Relaxed structures: AgPbSeF

In AgPbSeF, every Pb atom was replaced by Ge, Cd or Sn. Each began in the structure of AgPbSeF, and the atoms and the lattice relaxed within its symmetry.

AgGeSeF (P4/nmm), unstable to distortion according to a learned potential, relaxed in N12 (VASP):
{"group": "P4/nmm", "origin": 2, "cell": {"a": 3.878, "c": 9.044}, "sites": [["Ag", "2a", 0.25, 0.75, 0], ["F", "2b", 0.25, 0.75, 0.5], ["Ge", "2c", 0.25, 0.25, 0.6513], ["Se", "2c", 0.25, 0.25, 0.2164]]}

AgCdSeF (P4/nmm), unstable to distortion according to a learned potential, relaxed in N12 (VASP):
{"group": "P4/nmm", "origin": 2, "cell": {"a": 3.897, "c": 9.095}, "sites": [["Ag", "2a", 0.25, 0.75, 0], ["Cd", "2c", 0.25, 0.25, 0.6471], ["F", "2b", 0.25, 0.75, 0.5], ["Se", "2c", 0.25, 0.25, 0.2155]]}

AgSnSeF (P4/nmm), unstable to distortion according to a learned potential, relaxed in PBEsol (our DFT code):
{"group": "P4/nmm", "origin": 2, "cell": {"a": 4.023, "c": 9.299}, "sites": [["Ag", "2a", 0.25, 0.75, 0], ["F", "2b", 0.25, 0.75, 0.5], ["Se", "2c", 0.25, 0.25, 0.201], ["Sn", "2c", 0.25, 0.25, 0.6589]]}

AgSnSeF (P4/nmm), unstable to distortion according to a learned potential, relaxed in N12 (VASP):
{"group": "P4/nmm", "origin": 2, "cell": {"a": 4.057, "c": 9.154}, "sites": [["Ag", "2a", 0.25, 0.75, 0], ["F", "2b", 0.25, 0.75, 0.5], ["Se", "2c", 0.25, 0.25, 0.2025], ["Sn", "2c", 0.25, 0.25, 0.6601]]}

AgCdSeF (P4/nmm), held on the lattice of AgPbSeF, relaxed in r2SCAN (our DFT code):
{"group": "P4/nmm", "origin": 2, "cell": {"a": 4.127, "c": 9.525}, "sites": [["Ag", "2a", 0.25, 0.75, 0], ["Cd", "2c", 0.25, 0.25, 0.6332], ["F", "2b", 0.25, 0.75, 0.5], ["Se", "2c", 0.25, 0.25, 0.2073]]}

AgCdSeF (P4/nmm), held on the lattice of AgPbSeF, relaxed in N12 (VASP):
{"group": "P4/nmm", "origin": 2, "cell": {"a": 4.117, "c": 9.294}, "sites": [["Ag", "2a", 0.25, 0.75, 0], ["Cd", "2c", 0.25, 0.25, 0.6365], ["F", "2b", 0.25, 0.75, 0.5], ["Se", "2c", 0.25, 0.25, 0.2059]]}
